Relaxed structures from a DFT study of these cases:
- solid Ru(tfac)2(CO)2; molecular crystal, 2 formula units per primitive cell, an ordered model of a disordered crystal
- gaseous Ru(tfac)2(CO)2; 2 formula units per primitive cell, an ordered model of a disordered crystal

They can include metastable forms, forms that only their symmetry keeps from distorting, and reference structures, such as a clean host or a free molecule. Many lattices were held, and may come from another functional.

The crystal (RuC12H8O6F6), relaxed in rev-vdW-DF2 with the lattice free:
{"group": "P-1", "cell": {"a": 7.63, "b": 9.275, "c": 11.873, "alpha": 75.39, "beta": 82.33, "gamma": 75.7}, "sites": [["C", "2i", 0.036, 0.2221, 0.5528], ["C", "2i", 0.0479, 0.561, 0.1615], ["C", "2i", 0.0536, 0.8343, 0.8708], ["C", "2i", 0.0886, 0.0335, 0.1515], ["C", "2i", 0.1449, 0.2733, 0.4371], ["C", "2i", 0.2346, 0.8498, 0.8962], ["C", "2i", 0.2573, 0.027, 0.186], ["C", "2i", 0.2823, 0.403, 0.0271], ["C", "2i", 0.3116, 0.3039, 0.4443], ["C", "2i", 0.3969, 0.874, 0.2031], ["C", "2i", 0.3985, 0.6074, 0.6293], ["C", "2i", 0.4256, 0.3631, 0.3488], ["F", "2i", 0.0674, 0.652, 0.4102], ["F", "2i", 0.0793, 0.8632, 0.4574], ["F", "2i", 0.1451, 0.1396, 0.6395], ["F", "2i", 0.3268, 0.7538, 0.2006], ["F", "2i", 0.465, 0.1184, 0.8827], ["F", "2i", 0.4721, 0.8404, 0.3072], ["H", "2i", 0.0599, 0.9271, 0.1443], ["H", "2i", 0.2247, 0.957, 0.9225], ["H", "2i", 0.2838, 0.6914, 0.6591], ["H", "2i", 0.2949, 0.7516, 0.9639], ["H", "2i", 0.3282, 0.8495, 0.8168], ["H", "2i", 0.3578, 0.2824, 0.531], ["H", "2i", 0.3837, 0.4941, 0.6814], ["H", "2i", 0.3886, 0.6157, 0.5364], ["O", "2i", 0.033, 0.3128, 0.851], ["O", "2i", 0.0441, 0.6983, 0.8701], ["O", "2i", 0.0607, 0.2878, 0.3469], ["O", "2i", 0.3214, 0.1333, 0.2056], ["O", "2i", 0.3581, 0.4264, 0.9354], ["O", "2i", 0.3942, 0.3949, 0.2408], ["Ru", "2i", 0.1743, 0.358, 0.1789]]}

A free molecule (12 C, 6 F, 8 H, 6 O and 1 Ru atoms), relaxed in rev-vdW-DF2:
33
pbc="F F F"
H 3.01 -0.201 2.085
H -3.244 -1.648 -0.454
H 2.745 3.422 1.93
H 3.532 2.018 2.74
H 1.867 2.491 3.163
H -2.454 -1.116 -3.963
H -3.525 -1.964 -2.788
H -1.875 -2.559 -3.103
O 2.111 1.811 -3.193
O -1.421 3.646 -1.617
F 3.105 -2.481 1.667
F 2.968 -2.704 -0.513
F 1.211 -3.098 0.747
F -3.606 -1.487 1.831
F -1.719 -0.921 2.796
F -3.233 0.611 2.358
C 1.353 1.55 -2.354
C -0.818 2.684 -1.379
O 1.25 2.104 0.435
O -0.985 -0.009 -2.282
O 1.04 -0.686 -0.56
O -1.048 0.618 0.62
C 2.332 0.135 1.304
C -2.434 -0.937 -0.596
C 2.016 1.514 1.276
C -1.925 -0.796 -1.91
C 1.846 -0.824 0.426
C -1.982 -0.254 0.524
C 2.592 2.413 2.335
C -2.496 -1.652 -3.006
C 2.292 -2.285 0.593
C -2.647 -0.523 1.883
Ru 0.143 1.128 -0.995

A free molecule (12 C, 6 F, 8 H, 6 O and 1 Ru atoms), relaxed in rev-vdW-DF2:
33
pbc="F F F"
H 2.936 -0.199 2.139
H -3.193 -1.668 -0.48
H 3.518 2.027 2.744
H 1.855 2.518 3.152
H 2.75 3.432 1.918
H -2.485 -1.055 -3.985
H -3.502 -1.961 -2.806
H -1.848 -2.507 -3.187
O 2.154 1.803 -3.205
O -1.385 3.66 -1.667
F 3.049 -2.468 1.724
F 2.747 -2.837 -0.418
F 1.059 -3.02 0.978
F -3.502 -1.566 1.811
F -1.615 -0.956 2.752
F -3.187 0.532 2.373
C 1.388 1.55 -2.372
C -0.786 2.698 -1.419
O 1.27 2.117 0.41
O -0.965 0.01 -2.312
O 1.042 -0.681 -0.562
O -1.031 0.633 0.591
C 2.29 0.14 1.332
C -2.395 -0.942 -0.624
C 2.008 1.525 1.275
C -1.903 -0.781 -1.941
C 1.807 -0.822 0.457
C -1.943 -0.262 0.498
C 2.585 2.428 2.33
C -2.487 -1.619 -3.044
C 2.178 -2.295 0.692
C -2.574 -0.573 1.865
Ru 0.165 1.14 -1.02
